Relaxed crystal structures

Y2Os (I4/mmm), relaxed in r2SCAN+rVV10:
{"group": "I4/mmm", "cell": {"a": 3.389, "c": 13.137}, "sites": [["Y", "4e", 0, 0, 0.3748], ["Os", "2a", 0, 0, 0]]}

Gd2C (R-3m), relaxed in vdW-DF-cx:
{"group": "R-3m", "cell": {"a": 3.602, "c": 18.266}, "sites": [["Gd", "6c", 0, 0, 0.2594], ["C", "3a", 0, 0, 0]]}
